Relaxed structures: P6/mmm NbAu2(10-11) on Pm-3m CoAl(110)

3 cells of NbAu2(10-11) on 6 of CoAl(110), with [01-1-1] along [2-21]; the film is strained by +0.2% and −1.1% in the plane and +0.7% along its normal. The learned potential PET-MAD placed the film on the substrate, for up to three pairs of terminations. DFT then relaxed up to 6 Å on each side of the interface, with the rest of the substrate held and the rest of the film rigid, and the same atoms of each slab alone.

The interface (36 Al, 36 Au, 36 Co and 18 Nb atoms), relaxed in r2SCAN+rVV10:
126
Lattice="2.8165 7.9663 0 -8.4495 0 0 0 0 38.4" pbc="T T F"
Al -7.041 0.005 7.195
Al -4.224 0.005 7.195
Al -1.408 0.005 7.195
Al -4.224 3.988 7.195
Al -1.408 3.988 7.195
Al 1.409 3.988 7.195
Co -5.632 1.994 7.354
Co -2.816 1.994 7.354
Co 0.001 1.994 7.354
Co -5.632 5.978 7.354
Co -2.816 5.978 7.354
Co 0.001 5.978 7.354
Al -7.041 1.991 9.245
Al -4.225 1.991 9.245
Al -1.408 1.991 9.245
Al -4.225 5.974 9.245
Al -1.408 5.974 9.245
Al 1.408 5.974 9.245
Co -5.633 -0.001 9.291
Co -2.816 -0.001 9.291
Co 0 -0.001 9.291
Co -5.633 3.982 9.291
Co -2.816 3.982 9.291
Co 0.001 3.982 9.291
Al -7.042 0 11.238
Al -4.225 0 11.238
Al -1.409 0 11.238
Co -5.633 1.992 11.248
Co -2.816 1.992 11.248
Co 0 1.992 11.248
Al -4.225 3.983 11.238
Al -1.409 3.983 11.238
Al 1.408 3.983 11.238
Co -5.633 5.975 11.248
Co -2.816 5.975 11.248
Co 0 5.975 11.248
Co -5.635 0.002 13.239
Co -2.818 0.003 13.243
Co -0.004 0.006 13.243
Al -7.041 1.991 13.231
Al -4.223 1.991 13.231
Al -1.412 1.991 13.232
Co -5.633 3.979 13.239
Co -2.815 3.983 13.237
Co 0.003 3.979 13.237
Al -4.227 5.976 13.219
Al -1.407 5.976 13.22
Al 1.409 5.976 13.223
Al -4.229 0 15.249
Co -5.63 1.994 15.221
Co -2.821 1.988 15.235
Co -0.006 1.991 15.227
Al -7.035 3.99 15.243
Al -4.224 3.986 15.234
Al -1.391 3.986 15.229
Co -5.63 5.978 15.193
Co -2.816 5.978 15.181
Co -0.001 5.978 15.189
Al -4.234 7.963 15.242
Al -1.427 0 15.252
Co -2.787 4.047 17.143
Co -0.082 0.002 17.237
Al -7.043 1.981 17.177
Al -4.24 1.968 17.221
Al -1.405 2.046 17.233
Co 0.056 3.992 17.25
Al -4.23 5.972 17.184
Al -1.417 5.98 17.156
Al 1.431 5.976 17.161
Co -2.841 7.905 17.211
Co -2.801 0.008 17.316
Co -5.637 3.986 17.26
Au -7.172 0.569 19.331
Au -3.958 3.389 19.285
Au 0.056 5.791 19.261
Au -5.623 6.066 19.421
Au -4.452 0.715 19.524
Nb -6.799 3.412 19.533
Nb -1.652 0.515 19.554
Au -1.227 3.355 19.561
Nb -2.764 6.087 19.62
Au 0.148 1.864 21.417
Au -4.591 4.591 21.518
Au -0.73 7.102 21.492
Nb -2.784 2.018 21.777
Nb 0.953 4.706 21.836
Nb -3.694 7.346 21.844
Au -5.693 2.186 22.014
Au -1.975 4.804 22.087
Au 1.84 7.493 22.12
Au -4.47 0.447 23.666
Au -0.702 3.077 23.674
Au -5.41 5.755 23.737
Nb -7.432 0.671 24.107
Nb -3.675 3.294 24.068
Nb 0.067 5.955 24.117
Au -1.93 0.835 24.442
Au -6.625 3.49 24.442
Au -2.869 6.145 24.442
Au -5.344 1.68 25.949
Au -1.589 4.335 25.949
Au 2.167 6.991 25.949
Nb 0.144 1.887 26.334
Nb -4.55 4.542 26.334
Nb -0.795 7.197 26.334
Au -2.818 2.091 26.683
Au 0.937 4.746 26.683
Au -3.757 7.402 26.683
Au -1.584 0.349 28.271
Au -6.279 3.005 28.271
Au -2.523 5.66 28.271
Nb -4.528 0.529 28.641
Nb -0.772 3.185 28.641
Nb -5.466 5.84 28.641
Au -7.469 0.705 28.929
Au -3.714 3.36 28.929
Au 0.041 6.016 28.929
Au -2.537 1.705 30.715
Nb -5.435 1.817 30.695
Au 1.218 4.361 30.715
Nb -1.68 4.473 30.695
Au -3.476 7.016 30.715
Nb 2.075 7.128 30.695
Au 0.13 1.916 31.253
Au -4.564 4.571 31.253
Au -0.809 7.227 31.253

The strained slab of P6/mmm NbAu2(10-11) alone (36 Au and 18 Nb atoms), relaxed in r2SCAN+rVV10:
54
Lattice="2.8165 7.9663 0 -8.4495 0 0 0 0 25.6" pbc="T T F"
Au -7.382 0.596 6.908
Au -3.649 3.285 6.901
Au 0.131 5.908 6.908
Au -4.781 0.914 7.499
Nb -1.948 0.88 7.477
Nb -6.627 3.519 7.472
Au -1.037 3.562 7.499
Au -5.718 6.213 7.517
Nb -2.876 6.169 7.472
Au 0.185 1.845 9.189
Au -4.506 4.496 9.208
Au -0.752 7.157 9.189
Nb -2.775 2.049 9.56
Nb 0.984 4.7 9.553
Nb -3.71 7.354 9.553
Au -5.734 2.241 9.926
Au -1.97 4.903 9.926
Au 1.782 7.554 9.92
Au -4.471 0.464 11.456
Au -0.715 3.12 11.456
Au -5.413 5.779 11.46
Nb -7.459 0.704 11.907
Nb -3.701 3.359 11.909
Nb 0.055 6.017 11.907
Au -1.948 0.878 12.229
Au -6.642 3.534 12.229
Au -2.886 6.189 12.229
Au -5.361 1.724 13.736
Au -1.606 4.38 13.736
Au 2.149 7.035 13.736
Nb 0.126 1.931 14.121
Nb -4.568 4.586 14.121
Nb -0.812 7.241 14.121
Au -2.835 2.135 14.47
Au 0.92 4.79 14.47
Au -3.774 7.446 14.47
Au -1.602 0.393 16.058
Au -6.296 3.049 16.058
Au -2.541 5.704 16.058
Nb -4.545 0.573 16.428
Nb -0.789 3.229 16.428
Nb -5.484 5.884 16.428
Au -7.487 0.749 16.716
Au -3.731 3.404 16.716
Au 0.024 6.06 16.716
Au -2.554 1.749 18.502
Nb -5.453 1.861 18.482
Au 1.201 4.404 18.502
Nb -1.697 4.517 18.482
Au -3.493 7.06 18.502
Nb 2.058 7.172 18.482
Au 0.113 1.96 19.04
Au -4.582 4.615 19.04
Au -0.826 7.271 19.04
